Relaxed structures: I-42d CuBSe2(101) on Pnma Ba3GeO(010)

4 cells of CuBSe2(101) on 2 of Ba3GeO(010), with [010] along [101]; the film is strained by +1.3% and −3.0% in the plane and +0.4% along its normal. The learned potential PET-MAD placed the film on the substrate, for up to three pairs of terminations. DFT then relaxed up to 6 Å on each side of the interface, with the rest of the substrate held and the rest of the film rigid, and the same atoms of each slab alone.

The interface (32 B, 60 Ba, 32 Cu, 20 Ge, 20 O and 64 Se atoms), relaxed in r2SCAN+rVV10:
228
Lattice="7.5074 7.5859 0 -7.5074 7.5859 0 0 0 60.48" pbc="T T F"
O -3.362 3.684 7.776
Ba -2.309 9.255 7.838
Ba 5.199 9.255 7.838
O -3.362 11.27 7.776
Ba -1.814 5.381 7.945
Ba -1.814 12.967 7.945
Ba 2.91 3.92 9.916
Ba 2.91 11.506 9.916
Ge -0.3 3.423 10.074
Ba -6.844 7.733 10.096
Ba 0.664 7.733 10.096
Ge -0.3 11.009 10.074
Ge -3.646 7.307 10.172
Ge 3.862 7.307 10.172
Ba -1.664 5.399 12.303
Ba -2.174 9.232 12.328
Ba 5.333 9.232 12.328
Ba -1.664 12.985 12.303
O -7.45 7.572 12.658
O 0.057 7.572 12.658
O 3.684 3.782 12.753
O 3.684 11.368 12.753
Ba 1.61 2.164 13.148
Ba -5.364 5.957 13.148
Ba 2.143 5.957 13.148
Ba 1.61 9.75 13.148
Ba -3.212 3.687 15.421
Ge 0.071 4.029 15.421
Ba -0.542 7.48 15.421
Ba 6.965 7.48 15.421
Ge -3.825 7.822 15.421
Ge 3.682 7.822 15.421
Ba -3.212 11.273 15.421
Ge 0.071 11.615 15.421
Ba 1.61 2.164 17.694
Ba -5.364 5.957 17.694
Ba 2.143 5.957 17.694
Ba 1.61 9.75 17.694
O 0 0 18.096
O -3.754 3.793 18.096
O 3.754 3.793 18.096
O 0 7.586 18.096
Ba -1.611 5.422 18.499
Ba -2.143 9.215 18.499
Ba 5.364 9.215 18.499
Ba -1.611 13.008 18.499
Ge -0.071 3.557 20.771
Ba 3.212 3.899 20.771
Ge -3.683 7.35 20.771
Ge 3.825 7.35 20.771
Ba -6.965 7.692 20.771
Ba 0.542 7.692 20.771
Ge -0.071 11.143 20.771
Ba 3.212 11.485 20.771
Ba -1.611 5.422 23.044
Ba -2.143 9.215 23.044
Ba 5.364 9.215 23.044
Ba -1.611 13.008 23.044
O 0 0 23.447
O -3.754 3.793 23.447
O 3.754 3.793 23.447
O 0 7.586 23.447
Ba 1.61 2.164 23.849
Ba -5.364 5.957 23.849
Ba 2.143 5.957 23.849
Ba 1.61 9.75 23.849
Ba -3.212 3.687 26.122
Ge 0.071 4.029 26.122
Ba -0.542 7.48 26.122
Ba 6.965 7.48 26.122
Ge -3.825 7.822 26.122
Ge 3.682 7.822 26.122
Ba -3.212 11.273 26.122
Ge 0.071 11.615 26.122
Ba 1.61 2.164 28.394
Ba -5.364 5.957 28.394
Ba 2.143 5.957 28.394
Ba 1.61 9.75 28.394
O -0.018 0.028 28.576
O -3.752 3.833 28.71
O 3.76 3.878 28.749
O 0.018 7.646 28.738
Ba -1.707 5.576 28.899
Ba -2.043 9.494 29.114
Ba 5.541 9.245 29.365
Ba -1.523 13.225 29.435
Ge -0.247 3.905 31.108
Ge -3.263 7.41 31.265
Ba 0.27 7.541 31.33
Ge 3.536 7.569 31.343
Ba 3.437 11.567 31.329
Ba 3.02 4.061 31.442
Ge 0.085 11.108 31.435
Cu 0.471 2.7 32.94
Ba -5.662 6.929 33.277
O 3.856 3.993 33.775
Ba -2.16 9.68 33.757
O -4.185 4.49 33.944
Ba -1.625 4.905 34.109
Ba 5.048 6.138 34.105
Ba 2.427 9.722 34.085
Cu 2.283 3.113 34.41
Cu 0.359 2.063 35.253
Se 5.482 9.497 35.569
Se -0.15 11.373 35.575
Cu -4.381 4.861 35.75
Se 1.785 5.928 35.691
Se -3.631 7.703 35.778
Cu 0.766 13.324 36.059
Cu 0.951 7.985 36.406
Cu -1.496 7.617 36.739
Cu 3.788 5.74 37.007
Se -2.935 11.117 37.133
Se -0.995 5.384 37.24
Se -6.588 7.665 37.199
Se 2.714 9.517 37.315
B 4.786 9.239 37.458
B -0.897 11.164 37.487
B 1.053 5.371 37.57
B -4.527 7.393 37.579
Se 1.434 3.374 37.977
Se -4.235 5.34 38.035
Se 5.19 7.272 38.039
Se -0.441 9.176 38.112
B -2.313 4.861 38.717
B -4.187 10.604 38.693
B -0.394 14.445 38.671
B 1.501 8.724 38.764
Se -0.275 12.404 39.033
Se -2.129 2.85 39.067
Se 1.621 6.67 39.118
Se -3.988 8.596 39.135
Cu 0.122 2.617 39.801
Cu 3.873 6.379 39.806
Cu -1.773 8.244 39.85
Cu 1.946 12.087 39.827
Se 0.041 0.294 40.432
Se 3.793 4.075 40.429
Se -1.849 5.942 40.432
Se 1.916 9.786 40.482
Cu 0.466 5.948 40.998
Cu -5.165 7.845 40.998
Cu 4.22 9.741 40.998
Cu -1.411 11.638 40.998
Se 0.737 3.731 41.812
Se -4.894 5.628 41.812
Se 4.49 7.524 41.812
Se -1.14 9.421 41.812
B 2.764 3.582 42.177
B -2.867 5.479 42.177
B 6.517 7.375 42.177
B 0.887 9.272 42.177
Se -2.485 3.532 42.751
Se 1.269 7.325 42.751
Se -4.362 9.222 42.751
Se -0.608 13.015 42.751
B -0.555 3.138 43.334
B 3.199 6.931 43.334
B -2.432 8.828 43.334
B 1.322 12.621 43.334
Se -0.408 1.097 43.69
Se 3.346 4.89 43.69
Se -2.285 6.787 43.69
Se 1.469 10.579 43.69
Cu -0.084 6.499 44.517
Cu -5.715 8.395 44.517
Cu 3.67 10.292 44.517
Cu -1.961 12.188 44.517
Se -0.1 4.192 45.074
Se -5.731 6.088 45.074
Se 3.653 7.985 45.074
Se -1.977 9.881 45.074
Cu 2.194 4.202 45.642
Cu -3.436 6.098 45.642
Cu 5.948 7.995 45.642
Cu 0.317 9.892 45.642
Se -3.166 3.881 46.456
Se 0.588 7.674 46.456
Se -5.043 9.571 46.456
Se -1.289 13.364 46.456
B -1.139 3.733 46.821
B 2.615 7.526 46.821
B -3.016 9.422 46.821
B 0.738 13.215 46.821
Se -0.757 1.786 47.395
Se 2.997 5.579 47.395
Se -2.633 7.476 47.395
Se 1.12 11.268 47.395
B 1.184 1.382 47.962
B 4.938 5.175 47.962
B -0.693 7.071 47.962
B 3.061 10.864 47.962
Se -0.542 5.039 48.329
Se -6.172 6.935 48.329
Se 3.212 8.832 48.329
Se -2.419 10.728 48.329
Cu 1.653 4.732 49.202
Cu -3.977 6.629 49.202
Cu 5.407 8.525 49.202
Cu -0.224 10.422 49.202
Se 1.66 2.398 49.692
Se -3.97 4.295 49.692
Se 5.414 6.191 49.692
Se -0.217 8.088 49.692
Cu -1.694 4.42 50.303
Cu 2.06 8.213 50.303
Cu -3.571 10.109 50.303
Cu 0.183 13.902 50.303
Se -1.364 2.192 51.082
Se 2.39 5.985 51.082
Se -3.241 7.881 51.082
Se 0.513 11.674 51.082
B 0.699 1.882 51.458
B 4.453 5.675 51.458
B -1.178 7.571 51.458
B 2.576 11.364 51.458
B 0.977 4.981 51.997
B -4.653 6.877 51.997
B 4.731 8.774 51.997
B -0.9 10.67 51.997
Se -0.869 5.668 52.172
Se -6.5 7.565 52.172
Se 2.884 9.461 52.172
Se -2.746 11.358 52.172
Se 1.307 3.235 52.865
Se -4.323 5.131 52.865
Se 5.061 7.028 52.865
Se -0.57 8.925 52.865

The strained slab of I-42d CuBSe2(101) alone (32 B, 32 Cu and 64 Se atoms), relaxed in r2SCAN+rVV10:
128
Lattice="7.5074 7.5859 0 -7.5074 7.5859 0 0 0 30.72" pbc="T T F"
Se 1.823 5.665 6.718
Se -3.808 7.561 6.717
Se 5.577 9.458 6.717
Se -0.054 11.354 6.718
Cu -1.401 4.001 6.987
Cu 2.352 7.793 6.988
Cu -3.278 9.69 6.987
Cu 0.475 13.483 6.988
Cu 0.19 2.209 7.765
Cu 3.943 6.002 7.766
Cu -1.687 7.898 7.765
Cu 2.067 11.691 7.766
Se -0.988 5.718 8.351
Se -6.618 7.615 8.352
Se 2.766 9.511 8.352
Se -2.865 11.408 8.351
B 1.078 5.536 8.632
B -4.553 7.432 8.631
B 4.831 9.329 8.631
B -0.799 11.225 8.632
Se 1.41 3.561 9.232
Se -4.221 5.458 9.232
Se 5.163 7.355 9.232
Se -0.468 9.251 9.232
B -2.296 5.034 9.84
B 1.457 8.827 9.841
B -4.173 10.723 9.841
B -0.42 14.516 9.841
Se -2.133 3.007 10.196
Se 1.621 6.8 10.196
Se -4.01 8.696 10.196
Se -0.256 12.49 10.196
Cu 0.08 2.703 10.997
Cu 3.833 6.495 10.997
Cu -1.797 8.392 10.997
Cu 1.957 12.185 10.997
Se 0.049 0.397 11.574
Se 3.803 4.19 11.574
Se -1.828 6.086 11.573
Se 1.926 9.879 11.574
Cu 0.479 6.08 12.136
Cu -5.151 7.976 12.136
Cu 4.233 9.873 12.136
Cu -1.398 11.769 12.136
Se 0.75 3.863 12.949
Se -4.881 5.759 12.949
Se 4.503 7.656 12.949
Se -1.127 9.552 12.949
B 2.777 3.714 13.315
B -2.854 5.61 13.315
B 6.53 7.507 13.315
B 0.9 9.403 13.315
Se -2.472 3.664 13.888
Se 1.282 7.457 13.888
Se -4.348 9.353 13.888
Se -0.595 13.146 13.888
B -0.542 3.27 14.471
B 3.212 7.063 14.471
B -2.419 8.959 14.471
B 1.335 12.752 14.471
Se -0.395 1.229 14.827
Se 3.359 5.021 14.827
Se -2.272 6.918 14.827
Se 1.482 10.711 14.827
Cu -0.071 6.63 15.655
Cu -5.701 8.527 15.655
Cu 3.683 10.423 15.655
Cu -1.948 12.32 15.655
Se -0.087 4.323 16.211
Se -5.718 6.22 16.211
Se 3.666 8.116 16.211
Se -1.964 10.013 16.211
Cu 2.207 4.334 16.78
Cu -3.423 6.23 16.78
Cu 5.961 8.127 16.78
Cu 0.33 10.023 16.78
Se -3.153 4.013 17.594
Se 0.601 7.806 17.594
Se -5.029 9.702 17.594
Se -1.276 13.495 17.594
B -1.126 3.864 17.959
B 2.628 7.657 17.959
B -3.003 9.553 17.959
B 0.751 13.347 17.959
Se -0.743 1.918 18.532
Se 3.01 5.711 18.532
Se -2.62 7.607 18.532
Se 1.133 11.4 18.532
B 1.197 1.513 19.1
B 4.951 5.306 19.1
B -0.68 7.203 19.1
B 3.074 10.996 19.1
Se -0.529 5.17 19.466
Se -6.159 7.067 19.466
Se 3.225 8.963 19.466
Se -2.406 10.86 19.466
Cu 1.666 4.864 20.34
Cu -3.964 6.76 20.34
Cu 5.42 8.657 20.34
Cu -0.21 10.553 20.34
Se 1.673 2.53 20.83
Se -3.957 4.426 20.83
Se 5.427 6.323 20.83
Se -0.203 8.219 20.83
Cu -1.681 4.551 21.441
Cu 2.073 8.344 21.441
Cu -3.558 10.241 21.441
Cu 0.196 14.034 21.441
Se -1.351 2.324 22.219
Se 2.403 6.116 22.219
Se -3.228 8.013 22.219
Se 0.526 11.806 22.219
B 0.712 2.013 22.595
B 4.466 5.806 22.595
B -1.164 7.703 22.595
B 2.589 11.495 22.595
B 0.99 5.112 23.135
B -4.64 7.009 23.135
B 4.744 8.905 23.135
B -0.887 10.802 23.135
Se -0.856 5.8 23.31
Se -6.487 7.696 23.31
Se 2.897 9.593 23.31
Se -2.733 11.489 23.31
Se 1.32 3.366 24.002
Se -4.31 5.263 24.002
Se 5.074 7.159 24.002
Se -0.557 9.056 24.002

The interface (32 B, 60 Ba, 32 Cu, 20 Ge, 20 O and 64 Se atoms), relaxed in r2SCAN+rVV10:
228
Lattice="7.5074 7.5859 0 -7.5074 7.5859 0 0 0 60.48" pbc="T T F"
O -3.362 3.684 7.707
O -3.362 11.27 7.707
Ba -2.309 9.255 7.769
Ba 5.199 9.255 7.769
Ba -1.814 5.381 7.876
Ba -1.814 12.967 7.876
Ba 2.91 3.92 9.847
Ba 2.91 11.506 9.847
Ge -0.3 3.423 10.005
Ba -6.844 7.733 10.027
Ba 0.664 7.733 10.027
Ge -0.3 11.009 10.005
Ge -3.646 7.307 10.103
Ge 3.862 7.307 10.103
Ba -1.664 5.399 12.234
Ba -1.664 12.985 12.234
Ba -2.174 9.232 12.259
Ba 5.333 9.232 12.259
O -7.45 7.572 12.589
O 0.057 7.572 12.589
O 3.684 3.782 12.683
O 3.684 11.368 12.683
Ba 1.61 2.164 13.079
Ba -5.364 5.957 13.079
Ba 2.143 5.957 13.079
Ba 1.61 9.75 13.079
Ba -3.212 3.687 15.352
Ge 0.071 4.029 15.352
Ba -0.542 7.48 15.352
Ba 6.965 7.48 15.352
Ge -3.825 7.822 15.352
Ge 3.682 7.822 15.352
Ba -3.212 11.273 15.352
Ge 0.071 11.615 15.352
Ba 1.61 2.164 17.624
Ba -5.364 5.957 17.624
Ba 2.143 5.957 17.624
Ba 1.61 9.75 17.624
O 0 0 18.027
O -3.754 3.793 18.027
O 3.754 3.793 18.027
O 0 7.586 18.027
Ba -1.611 5.422 18.429
Ba -2.143 9.215 18.429
Ba 5.364 9.215 18.429
Ba -1.611 13.008 18.429
Ge -0.071 3.557 20.702
Ba 3.212 3.899 20.702
Ge -3.683 7.35 20.702
Ge 3.825 7.35 20.702
Ba -6.965 7.692 20.702
Ba 0.542 7.692 20.702
Ge -0.071 11.143 20.702
Ba 3.212 11.485 20.702
Ba -1.611 5.422 22.975
Ba -2.143 9.215 22.975
Ba 5.364 9.215 22.975
Ba -1.611 13.008 22.975
O 0 0 23.377
O -3.754 3.793 23.377
O 3.754 3.793 23.377
O 0 7.586 23.377
Ba 1.61 2.164 23.78
Ba -5.364 5.957 23.78
Ba 2.143 5.957 23.78
Ba 1.61 9.75 23.78
Ba -3.212 3.687 26.052
Ge 0.071 4.029 26.052
Ba -0.542 7.48 26.052
Ba 6.965 7.48 26.052
Ge -3.825 7.822 26.052
Ge 3.682 7.822 26.052
Ba -3.212 11.273 26.052
Ge 0.071 11.615 26.052
Ba 1.61 2.164 28.325
Ba -5.364 5.957 28.325
Ba 2.143 5.957 28.325
Ba 1.61 9.75 28.325
O -3.719 3.834 28.568
O 3.752 3.847 28.586
O 0.019 0.068 28.793
O -0.034 7.601 28.809
Ba -1.73 13.233 28.939
Ba -2.097 9.345 29.059
Ba 5.4 9.445 29.183
Ba -1.764 5.499 29.259
Ge 0.084 11.414 30.757
Ge 3.594 7.542 31.014
Ge 0.024 3.594 31.293
Ba 3.32 4.036 31.273
Ge -3.629 7.523 31.296
Ba -7.091 7.541 31.425
Ba 0.344 7.71 31.408
Ba 3.016 11.127 32.115
O -3.217 11.597 33.509
Ba -0.85 10.916 33.8
Ba -1.229 4.713 34.058
Ba 4.103 6.556 34.066
Ba -4.506 9.42 34.102
O 1.698 10.388 34.266
Se -4.393 6.227 35.336
Se 4.313 9.999 35.342
Se -1.434 7.777 35.409
Se 0.071 14.014 35.42
B 2.163 10.093 35.468
Se 2.158 4.516 35.648
Se 1.81 8.013 36.16
Se -0.128 2.34 36.37
B 5.975 6.205 36.529
B -2.933 6.853 36.49
B 0.498 4.201 36.594
Se -2.092 11.912 36.62
B 1.637 13.281 36.702
B 0.001 7.6 36.912
B 5.447 9.639 36.998
Se 1.55 11.307 37.143
B 3.52 3.933 37.245
Se -4.21 9.548 37.297
Se -0.35 5.613 37.571
Se 5.171 7.644 37.568
Cu -2.682 5.554 38.06
Cu 2.917 7.351 38.132
Cu 1.202 1.496 38.201
Cu -2.903 7.921 38.242
Cu -0.551 10.964 38.212
Se -6.209 6.761 38.57
Se -0.648 8.668 38.614
Se -2.613 3.146 38.681
Se 3.052 5.063 38.85
Cu 2.557 10.668 39.208
Cu 6.52 6.813 39.318
Cu 0.815 4.849 39.45
Se 0.436 2.655 40.099
Se 2.316 8.45 40.114
Se -1.393 12.177 40.108
Se -3.303 6.544 40.191
B 0.292 8.249 40.446
B -1.6 2.581 40.454
B 4.07 4.441 40.523
B -5.319 6.338 40.459
Se -0.084 6.296 41.046
Se 5.547 8.193 41.046
Se -3.838 10.089 41.046
Se 1.793 11.985 41.046
B 1.74 2.109 41.629
B -2.014 5.902 41.629
B 3.617 7.798 41.629
B -0.137 11.591 41.629
Se -2.161 3.861 41.985
Se 3.47 5.757 41.985
Se -5.915 7.654 41.985
Se -0.284 9.55 41.985
Cu 1.269 5.469 42.812
Cu 6.899 7.366 42.812
Cu -2.485 9.262 42.812
Cu 3.146 11.159 42.812
Se 1.285 3.163 43.369
Se -2.468 6.955 43.369
Se 3.162 8.852 43.369
Se -0.591 12.645 43.369
Cu -1.009 3.173 43.937
Cu 4.621 5.069 43.937
Cu -4.763 6.966 43.937
Cu 0.868 8.862 43.937
Se 0.597 6.645 44.751
Se 6.227 8.541 44.751
Se -3.157 10.438 44.751
Se 2.474 12.334 44.751
B 2.324 2.703 45.116
B -1.43 6.496 45.116
B 4.201 8.393 45.116
B 0.447 12.186 45.116
Se -1.812 4.55 45.69
Se 3.818 6.446 45.69
Se -5.566 8.343 45.69
Se 0.065 10.239 45.69
B 0.012 0.363 46.273
B -3.742 4.156 46.273
B 1.888 6.052 46.273
B -1.865 9.845 46.273
Se 1.741 4.011 46.629
Se -2.012 7.804 46.629
Se 3.618 9.7 46.629
Se -0.135 13.493 46.629
Cu -0.459 3.723 47.456
Cu 5.171 5.62 47.456
Cu -4.213 7.516 47.456
Cu 1.418 9.412 47.456
Se -0.46 1.405 48.006
Se -4.214 5.198 48.006
Se 1.417 7.094 48.006
Se -2.337 10.887 48.006
Cu 2.876 3.321 48.58
Cu -0.878 7.114 48.58
Cu 4.753 9.01 48.58
Cu 0.999 12.803 48.58
Se -1.161 4.892 49.389
Se 4.47 6.789 49.389
Se -4.914 8.685 49.389
Se 0.716 10.582 49.389
B 0.573 0.934 49.745
B -3.181 4.727 49.745
B 2.449 6.623 49.745
B -1.304 10.416 49.745
Se 2.049 4.673 50.334
Se -1.704 8.466 50.334
Se 3.926 10.362 50.334
Se 0.173 14.155 50.334
B 0.098 4.33 50.953
B 5.729 6.226 50.953
B -3.655 8.123 50.953
B 1.975 10.019 50.953
Se -0.108 2.252 51.227
Se -3.862 6.045 51.227
Se 1.769 7.941 51.227
Se -1.985 11.734 51.227
Cu 3.373 3.412 51.815
Cu -0.381 7.205 51.815
Cu 5.25 9.101 51.815
Cu 1.496 12.894 51.815
Cu 1.604 1.829 52.586
Cu -2.15 5.622 52.586
Cu 3.481 7.518 52.586
Cu -0.273 11.311 52.586
Se -0.023 5.097 52.863
Se 5.607 6.993 52.863
Se -3.777 8.89 52.863
Se 1.854 10.786 52.863

The strained slab of I-42d CuBSe2(101) alone (32 B, 32 Cu and 64 Se atoms), relaxed in r2SCAN+rVV10:
128
Lattice="7.5074 7.5859 0 -7.5074 7.5859 0 0 0 30.72" pbc="T T F"
Se 2.287 4.459 6.727
Se -1.466 8.252 6.727
Se 4.165 10.149 6.726
Se 0.411 13.942 6.726
Se -0.114 2.283 7.423
Se -3.867 6.076 7.423
Se 1.763 7.973 7.423
Se -1.99 11.765 7.423
B 0.556 4.144 7.628
B -3.198 7.937 7.628
B 2.434 9.834 7.628
B -1.32 13.627 7.628
B 3.628 3.854 8.134
B -0.126 7.647 8.134
B 5.505 9.544 8.134
B 1.751 13.337 8.134
Se -0.45 5.577 8.495
Se 5.181 7.474 8.495
Se -4.204 9.37 8.495
Se 1.427 11.267 8.495
Cu 1.112 1.416 9.295
Cu -2.641 5.209 9.295
Cu 2.989 7.106 9.295
Cu -0.764 10.899 9.295
Se -2.524 2.917 9.895
Se 3.107 4.814 9.895
Se -6.278 6.71 9.895
Se -0.647 8.607 9.895
Cu 0.771 4.817 10.366
Cu 6.402 6.714 10.366
Cu -2.983 8.611 10.366
Cu 2.648 10.507 10.366
Se 0.505 2.596 11.251
Se -3.248 6.389 11.251
Se 2.382 8.286 11.251
Se -1.372 12.079 11.251
B -1.515 2.439 11.624
B 4.115 4.336 11.624
B -5.269 6.232 11.624
B 0.361 8.129 11.624
Se -0.026 6.171 12.189
Se 5.605 8.067 12.189
Se -3.78 9.964 12.189
Se 1.851 11.86 12.189
B 1.798 1.984 12.772
B -1.956 5.777 12.772
B 3.675 7.673 12.772
B -0.079 11.466 12.772
Se -2.103 3.736 13.128
Se 3.528 5.632 13.128
Se -5.857 7.528 13.128
Se -0.226 9.425 13.128
Cu 1.327 5.344 13.956
Cu 6.957 7.24 13.956
Cu -2.427 9.137 13.956
Cu 3.204 11.034 13.956
Se 1.343 3.037 14.512
Se -2.41 6.83 14.512
Se 3.22 8.727 14.512
Se -0.533 12.52 14.512
Cu -0.951 3.047 15.08
Cu 4.679 4.944 15.08
Cu -4.705 6.84 15.08
Cu 0.926 8.737 15.08
Se 0.655 6.52 15.894
Se 6.285 8.416 15.894
Se -3.099 10.313 15.894
Se 2.532 12.209 15.894
B 2.382 2.578 16.259
B -1.372 6.371 16.259
B 4.259 8.268 16.259
B 0.505 12.06 16.259
Se -1.754 4.425 16.833
Se 3.876 6.321 16.833
Se -5.508 8.217 16.833
Se 0.123 10.114 16.833
B 0.07 0.237 17.416
B -3.684 4.03 17.416
B 1.946 5.927 17.416
B -1.807 9.72 17.416
Se 1.799 3.886 17.772
Se -1.954 7.679 17.772
Se 3.676 9.575 17.772
Se -0.077 13.368 17.772
Cu -0.401 3.598 18.599
Cu 5.229 5.494 18.599
Cu -4.155 7.391 18.599
Cu 1.476 9.287 18.599
Se -0.402 1.28 19.149
Se -4.156 5.073 19.149
Se 1.475 6.969 19.149
Se -2.279 10.762 19.149
Cu 2.934 3.196 19.723
Cu -0.82 6.989 19.723
Cu 4.811 8.885 19.723
Cu 1.057 12.678 19.723
Se -1.103 4.767 20.532
Se 4.528 6.663 20.532
Se -4.856 8.56 20.532
Se 0.774 10.457 20.532
B 0.631 0.809 20.889
B -3.123 4.602 20.889
B 2.507 6.498 20.889
B -1.246 10.291 20.889
Se 2.107 4.548 21.477
Se -1.646 8.341 21.477
Se 3.984 10.237 21.477
Se 0.231 14.03 21.477
B 0.156 4.205 22.096
B 5.787 6.101 22.096
B -3.597 7.998 22.096
B 2.033 9.894 22.096
Se -0.05 2.127 22.37
Se -3.804 5.92 22.37
Se 1.827 7.816 22.37
Se -1.927 11.609 22.37
Cu -0.323 7.079 22.958
Cu 5.308 8.976 22.958
Cu -4.076 10.872 22.958
Cu 1.554 12.769 22.958
Cu 1.662 1.704 23.729
Cu -2.092 5.497 23.729
Cu 3.539 7.393 23.729
Cu -0.215 11.186 23.729
Se 0.035 4.972 24.006
Se 5.665 6.868 24.006
Se -3.719 8.764 24.006
Se 1.912 10.661 24.006
